Relaxed structures: Cmcm NaAlF4(010) on Fd-3m Ge(111)

4 cells of NaAlF4(010) on 5 of Ge(111), with [100] along [1-21]; the film is strained by −3.9% and −4.1% in the plane and +3.2% along its normal. The learned potential PET-MAD placed the film on the substrate, for up to three pairs of terminations. DFT then relaxed up to 6 Å on each side of the interface, with the rest of the substrate held and the rest of the film rigid, and the same atoms of each slab alone.

The interface (24 Al, 96 F, 70 Ge, 5 H and 24 Na atoms), relaxed in r2SCAN+rVV10:
219
Lattice="0 6.9296 0 -10.002 -3.4648 0 0 0 60.48" pbc="T T F"
H -7.991 -2.309 7.345
H -9.992 1.156 7.345
H -5.991 1.156 7.345
H -1.99 1.156 7.345
H -3.99 4.621 7.345
Ge -7.993 -2.308 8.887
Ge -9.993 1.157 8.887
Ge -5.992 1.157 8.887
Ge -1.992 1.157 8.887
Ge -3.992 4.622 8.887
Ge -9.994 -1.153 9.666
Ge -5.993 -1.153 9.666
Ge -7.994 2.312 9.666
Ge -3.993 2.312 9.666
Ge -1.992 5.776 9.666
Ge -9.995 -1.154 12.111
Ge -5.994 -1.154 12.111
Ge -7.994 2.31 12.111
Ge -3.993 2.311 12.111
Ge -1.993 5.775 12.111
Ge -7.995 0 12.933
Ge -3.994 0 12.933
Ge -9.995 3.465 12.933
Ge -5.994 3.465 12.933
Ge -1.993 3.465 12.933
Ge -8.002 0 15.382
Ge -4.001 0 15.382
Ge 0 0 15.382
Ge -6.001 3.465 15.382
Ge -2 3.465 15.382
Ge -8.002 -2.31 16.199
Ge -6.001 1.155 16.199
Ge -2 1.155 16.199
Ge -4.001 4.62 16.199
Ge 0 4.62 16.199
Ge -8.002 -2.31 18.649
Ge -6.001 1.155 18.649
Ge -2 1.155 18.649
Ge -4.001 4.62 18.649
Ge 0 4.62 18.649
Ge -6.001 -1.155 19.465
Ge -8.002 2.31 19.465
Ge -4.001 2.31 19.465
Ge 0 2.31 19.465
Ge -2 5.775 19.465
Ge -6.001 -1.155 21.915
Ge -8.002 2.31 21.915
Ge -4.001 2.31 21.915
Ge 0 2.31 21.915
Ge -2 5.775 21.915
Ge -8.002 0 22.732
Ge -4.001 0 22.732
Ge 0 0 22.732
Ge -6.001 3.465 22.732
Ge -2 3.465 22.732
Ge -8.009 0.012 25.196
Ge -4.001 0.003 25.189
Ge -9.995 3.458 25.195
Ge -5.997 3.47 25.195
Ge -1.98 3.466 25.187
Ge -7.998 -2.29 26.01
Ge -5.993 1.158 26.01
Ge -1.996 1.161 25.994
Ge -3.989 4.616 25.994
Ge -9.996 1.147 26.051
Ge -7.969 -2.435 28.518
Ge -1.95 1.015 28.498
Ge -6.11 1.237 28.512
Ge -9.956 1.331 28.535
Ge -3.808 4.733 28.485
Ge -9.97 -1.075 28.805
Ge -3.963 2.334 28.806
Ge -5.948 -1.146 28.94
Ge -7.992 2.312 29.695
Ge -1.906 5.77 29.708
Na -8.087 -1.046 31.929
Na -3.312 -1.044 32.374
F -9.445 -2.599 32.454
F -9.447 0.503 32.458
F -4.442 0.911 32.453
F -4.44 3.928 32.455
F -6.861 0.484 32.729
Na -8.064 2.42 32.714
F -6.859 4.353 32.726
F -1.874 0.503 32.779
F -1.876 4.335 32.786
Na -2.964 2.419 32.977
Al -5.522 0.684 33.823
Al -0.498 0.676 33.838
Al -5.521 4.155 33.822
Al -0.499 4.16 33.841
F -5.07 -1.045 33.874
F -5.911 2.419 33.948
F -0.08 5.883 33.862
F -0.851 2.418 34.017
F -9.129 -2.614 35.039
F -9.128 0.521 35.04
F -4.117 0.956 35.004
F -4.119 3.88 35.006
F -1.605 0.411 35.263
F -6.589 0.46 35.259
F -6.588 4.378 35.259
F -1.603 4.426 35.266
F -7.953 2.419 36.203
F -3.292 -1.047 36.296
F -2.741 2.418 36.347
Al -7.966 -2.758 36.425
Al -7.966 0.666 36.425
Al -2.97 0.678 36.418
Al -2.97 4.158 36.418
F -8.035 -1.046 36.553
F -9.198 -2.779 37.718
F -9.198 0.686 37.718
F -6.769 0.686 37.723
F -4.197 0.686 37.718
F -1.768 0.686 37.723
F -6.769 4.151 37.723
F -4.197 4.151 37.718
F -1.768 4.151 37.723
Na -5.482 -1.046 38.188
Na -5.482 2.419 38.188
Na -0.481 2.419 38.188
Na -0.481 5.883 38.188
Na -7.984 0.686 39.686
Na -2.983 0.686 39.686
Na -7.984 4.15 39.686
Na -2.983 4.15 39.686
F -9.271 -1.048 40.154
F -6.698 -1.046 40.16
F -4.27 -1.048 40.154
F -9.271 2.417 40.154
F -6.698 2.419 40.16
F -4.27 2.417 40.154
F -1.697 2.419 40.16
F -1.697 5.884 40.16
Al -5.481 -1.047 41.45
Al -5.481 2.418 41.45
Al -0.48 2.418 41.45
Al -0.48 5.883 41.45
F -5.484 0.686 41.501
F -0.482 0.686 41.501
F -5.484 4.151 41.501
F -0.482 4.151 41.501
F -9.229 -1.046 42.745
F -4.228 -1.046 42.745
F -9.229 2.419 42.745
F -4.228 2.419 42.745
F -6.727 -1.048 42.753
F -6.727 2.417 42.753
F -1.726 2.417 42.753
F -1.726 5.882 42.753
Al -7.981 -1.046 44.049
F -7.983 0.686 44.001
F -2.982 0.686 44.001
Al -7.981 2.418 44.049
Al -2.98 2.418 44.049
F -7.983 4.151 44.001
F -2.982 4.151 44.001
Al -2.98 5.883 44.049
F -9.198 -1.046 45.341
F -6.769 -1.046 45.346
F -4.197 -1.046 45.341
F -9.198 2.419 45.341
F -6.769 2.418 45.346
F -4.197 2.419 45.341
F -1.768 2.418 45.346
F -1.768 5.883 45.346
Na -5.482 0.686 45.811
Na -0.481 0.686 45.811
Na -5.482 4.151 45.811
Na -0.481 4.151 45.811
Na -7.984 -1.047 47.309
Na -7.984 2.418 47.309
Na -2.983 2.418 47.309
Na -2.983 5.883 47.309
F -9.271 -2.781 47.777
F -9.271 0.684 47.777
F -6.698 0.687 47.783
F -4.27 0.684 47.777
F -1.697 0.687 47.783
F -4.27 4.149 47.777
F -6.698 4.151 47.783
F -1.697 4.151 47.783
F -5.486 -1.047 49.122
Al -5.479 0.685 49.072
Al -0.477 0.685 49.072
F -5.486 2.418 49.122
F -0.485 2.418 49.122
Al -5.479 4.15 49.072
Al -0.477 4.15 49.072
F -0.485 5.883 49.122
F -9.202 -2.779 50.348
F -9.202 0.686 50.348
F -4.201 0.686 50.348
F -4.201 4.151 50.348
F -6.7 0.685 50.406
F -1.699 0.685 50.406
F -6.7 4.15 50.406
F -1.699 4.15 50.406
F -7.98 -1.048 51.619
F -7.98 2.417 51.619
F -2.979 2.417 51.619
F -2.979 5.882 51.619
Al -7.985 0.685 51.696
Al -2.984 0.685 51.696
Al -7.985 4.15 51.696
Al -2.984 4.15 51.696
F -9.24 -2.78 52.921
F -9.24 0.685 52.921
F -4.239 0.685 52.921
F -4.239 4.149 52.921
F -6.792 0.685 52.986
F -1.791 0.685 52.986
F -6.792 4.149 52.986
F -1.791 4.149 52.986
Na -5.508 -1.047 53.098
Na -5.508 2.418 53.098
Na -0.507 2.418 53.098
Na -0.507 5.882 53.098

The strained slab of Cmcm NaAlF4(010) alone (24 Al, 96 F and 24 Na atoms), relaxed in r2SCAN+rVV10:
144
Lattice="0 6.9296 0 -10.002 -3.4648 0 0 0 34.56" pbc="T T F"
Na -3.29 -1.048 6.863
Na -7.737 2.416 6.977
Na -8.333 -1.049 7.068
F -4.361 0.927 7.132
F -4.361 3.906 7.131
F -9.323 -3.047 7.176
F -9.323 0.95 7.177
F -6.777 0.414 7.277
F -6.777 4.418 7.276
F -1.812 0.462 7.357
F -1.811 4.371 7.357
Na -2.862 2.417 7.641
F -0.453 2.417 8.15
Al -5.498 0.673 8.438
Al -5.498 4.16 8.437
F -5.024 -1.048 8.508
Al -0.479 0.627 8.467
F -5.926 2.416 8.518
Al -0.479 4.207 8.467
F -0.488 5.882 9.002
F -9.147 -2.587 9.684
F -9.146 0.491 9.683
F -4.172 0.936 9.684
F -4.173 3.898 9.685
F -6.628 0.452 9.83
F -1.666 0.949 9.812
F -1.666 3.885 9.813
F -6.626 4.38 9.831
F -7.955 2.417 10.818
F -2.98 5.882 10.791
Al -7.963 0.665 11.043
Al -2.972 0.706 11.044
Al -2.972 4.128 11.044
Al -7.963 4.17 11.043
F -8.007 -1.047 11.187
F -3.007 2.417 11.22
F -9.193 -2.78 12.334
F -9.193 0.685 12.334
F -6.764 0.685 12.339
F -4.192 0.685 12.334
F -1.763 0.685 12.339
F -6.764 4.15 12.339
F -4.192 4.15 12.334
F -1.763 4.15 12.339
Na -5.477 -1.047 12.804
Na -5.477 2.417 12.804
Na -0.476 2.417 12.804
Na -0.476 5.882 12.804
Na -7.979 0.684 14.302
Na -2.978 0.684 14.302
Na -7.979 4.149 14.302
Na -2.978 4.149 14.302
F -9.266 -1.049 14.77
F -6.693 -1.047 14.776
F -4.265 -1.049 14.77
F -9.266 2.415 14.77
F -6.693 2.418 14.776
F -4.265 2.415 14.77
F -1.692 2.418 14.776
F -1.692 5.883 14.776
Al -5.476 -1.048 16.066
F -5.478 0.685 16.117
F -0.477 0.685 16.117
Al -5.476 2.417 16.066
Al -0.475 2.417 16.066
F -5.478 4.15 16.117
F -0.477 4.15 16.117
Al -0.475 5.882 16.066
F -9.223 -1.047 17.361
F -6.722 -1.049 17.369
F -4.223 -1.047 17.361
F -9.223 2.418 17.361
F -6.722 2.416 17.369
F -4.223 2.418 17.361
F -1.721 2.416 17.369
F -1.721 5.881 17.369
F -7.978 0.685 18.617
F -2.977 0.685 18.617
F -7.978 4.15 18.617
F -2.977 4.15 18.617
Al -7.976 -1.048 18.665
Al -7.976 2.417 18.665
Al -2.975 2.417 18.665
Al -2.975 5.882 18.665
F -9.193 -1.047 19.956
F -6.764 -1.048 19.962
F -4.192 -1.047 19.956
F -9.193 2.418 19.956
F -6.764 2.417 19.962
F -4.192 2.417 19.956
F -1.763 2.417 19.962
F -1.763 5.882 19.962
Na -5.477 0.685 20.427
Na -0.476 0.685 20.427
Na -5.477 4.15 20.427
Na -0.476 4.15 20.427
Na -7.979 -1.048 21.925
Na -7.979 2.417 21.925
Na -2.978 2.417 21.925
Na -2.978 5.882 21.925
F -9.266 -2.782 22.393
F -9.266 0.683 22.393
F -6.693 0.685 22.399
F -4.265 0.683 22.393
F -1.692 0.686 22.399
F -4.265 4.148 22.393
F -6.693 4.15 22.399
F -1.692 4.15 22.399
F -5.481 -1.048 23.738
Al -5.473 0.684 23.688
Al -0.472 0.684 23.688
F -5.481 2.417 23.738
F -0.48 2.417 23.738
Al -5.473 4.149 23.688
Al -0.472 4.149 23.688
F -0.48 5.882 23.738
F -9.197 -2.78 24.964
F -9.197 0.685 24.964
F -6.695 0.684 25.022
F -4.196 0.685 24.964
F -1.694 0.684 25.022
F -6.695 4.149 25.022
F -4.196 4.15 24.964
F -1.694 4.149 25.022
F -7.975 -1.049 26.235
F -7.975 2.416 26.235
F -2.974 2.416 26.235
F -2.974 5.881 26.235
Al -7.98 0.684 26.312
Al -2.979 0.684 26.312
Al -7.98 4.148 26.312
Al -2.979 4.149 26.312
F -9.235 -2.781 27.537
F -9.235 0.684 27.537
F -4.234 0.683 27.537
F -4.234 4.148 27.537
F -6.787 0.683 27.602
F -1.786 0.683 27.602
F -6.787 4.148 27.602
F -1.786 4.148 27.602
Na -5.503 -1.048 27.714
Na -5.503 2.417 27.714
Na -0.502 2.417 27.714
Na -0.502 5.881 27.714
